Relaxed crystal structures

BeGaAsTe (Pmn21), relaxed in r2SCAN+rVV10:
{"group": "Pmn2_1", "cell": {"a": 3.989, "b": 7.971, "c": 5.641}, "sites": [["Ga", "2a", 0, 0.1097, 0], ["As", "2a", 0, 0.8639, 0.7452], ["Be", "2a", 0, 0.6324, 0.9654], ["Te", "2a", 0, 0.38, 0.7162]]}

MgGaAsTe (Pca21), relaxed in r2SCAN+rVV10:
{"group": "Pca2_1", "cell": {"a": 7.256, "b": 8.827, "c": 6.826}, "sites": [["Ga", "4a", 0.1018, 0.0893, 0], ["As", "4a", 0.0899, 0.1097, 0.3594], ["Mg", "4a", 0.0741, 0.6444, 0.9749], ["Te", "4a", 0.0526, 0.6464, 0.3818]]}

BeGaAsTe (R3m), relaxed in r2SCAN+rVV10:
{"group": "R3m", "cell": {"a": 3.993, "c": 19.542}, "sites": [["Ga", "3a", 0, 0, 0], ["Te", "3a", 0, 0, 0.1366], ["Be", "3a", 0, 0, 0.5123], ["As", "3a", 0, 0, 0.6265]]}

BeGaAsTe (P3m1), relaxed in r2SCAN+rVV10:
{"group": "P3m1", "cell": {"a": 3.977, "c": 6.571}, "sites": [["Ga", "1b", "1/3", "2/3", 0], ["Te", "1b", "1/3", "2/3", 0.4062], ["Be", "1c", "2/3", "1/3", 0.5356], ["As", "1c", "2/3", "1/3", 0.8777]]}

BeGaAsTe (P3m1), relaxed in r2SCAN+rVV10:
{"group": "P3m1", "cell": {"a": 3.979, "c": 13.13}, "sites": [["Ga", "1b", "1/3", "2/3", 0], ["Te", "1b", "1/3", "2/3", 0.2039], ["Be", "1c", "2/3", "1/3", 0.2673], ["Te", "1c", "2/3", "1/3", 0.4515], ["Be", "1b", "1/3", "2/3", 0.5176], ["As", "1b", "1/3", "2/3", 0.6884], ["Ga", "1c", "2/3", "1/3", 0.7503], ["As", "1c", "2/3", "1/3", 0.9402]]}

Be3GaAsTe3 (P3m1), relaxed in r2SCAN+rVV10:
{"group": "P3m1", "cell": {"a": 3.976, "c": 13.131}, "sites": [["Ga", "1b", "1/3", "2/3", 0], ["Te", "1b", "1/3", "2/3", 0.205], ["Be", "1c", "2/3", "1/3", 0.2678], ["Te", "1c", "2/3", "1/3", 0.4535], ["Be", "1b", "1/3", "2/3", 0.5174], ["Te", "1b", "1/3", "2/3", 0.7027], ["Be", "1c", "2/3", "1/3", 0.7679], ["As", "1c", "2/3", "1/3", 0.9399]]}

BeGaAsTe (P3m1), relaxed in r2SCAN+rVV10:
{"group": "P3m1", "cell": {"a": 3.977, "c": 19.701}, "sites": [["Ga", "1b", "1/3", "2/3", 0], ["Te", "1b", "1/3", "2/3", 0.1359], ["Be", "1c", "2/3", "1/3", 0.1783], ["Te", "1c", "2/3", "1/3", 0.3012], ["Be", "1b", "1/3", "2/3", 0.3445], ["Te", "1b", "1/3", "2/3", 0.467], ["Be", "1c", "2/3", "1/3", 0.5112], ["As", "1c", "2/3", "1/3", 0.625], ["Ga", "1b", "1/3", "2/3", 0.6663], ["As", "1b", "1/3", "2/3", 0.7928], ["Ga", "1c", "2/3", "1/3", 0.8332], ["As", "1c", "2/3", "1/3", 0.96]]}

BeGaAsTe (Pmn21), relaxed in r2SCAN+rVV10:
{"group": "Pmn2_1", "cell": {"a": 3.999, "b": 6.93, "c": 6.673}, "sites": [["Ga", "2a", 0, 0.0296, 0.32], ["As", "2a", 0, 0.1131, 0.6768], ["Be", "2a", 0, 0.4323, 0.6032], ["Te", "2a", 0, 0.4142, 0.2335]]}

BeGaAsTe (Pna21), relaxed in r2SCAN+rVV10:
{"group": "Pna2_1", "cell": {"a": 6.864, "b": 7.947, "c": 6.568}, "sites": [["Ga", "4a", 0.0671, 0.1021, 0], ["As", "4a", 0.0939, 0.1435, 0.3645], ["Be", "4a", 0.0939, 0.6401, -0.0412], ["Te", "4a", 0.0768, 0.6159, 0.3365]]}

BeGaAsTe (P3m1), relaxed in HSEsol:
{"group": "P3m1", "cell": {"a": 3.96, "c": 13.047}, "sites": [["Ga", "1b", "1/3", "2/3", 0], ["Te", "1b", "1/3", "2/3", 0.2039], ["Be", "1c", "2/3", "1/3", 0.2668], ["Te", "1c", "2/3", "1/3", 0.4509], ["Be", "1b", "1/3", "2/3", 0.5163], ["As", "1b", "1/3", "2/3", 0.6874], ["Ga", "1c", "2/3", "1/3", 0.7495], ["As", "1c", "2/3", "1/3", 0.9399]]}
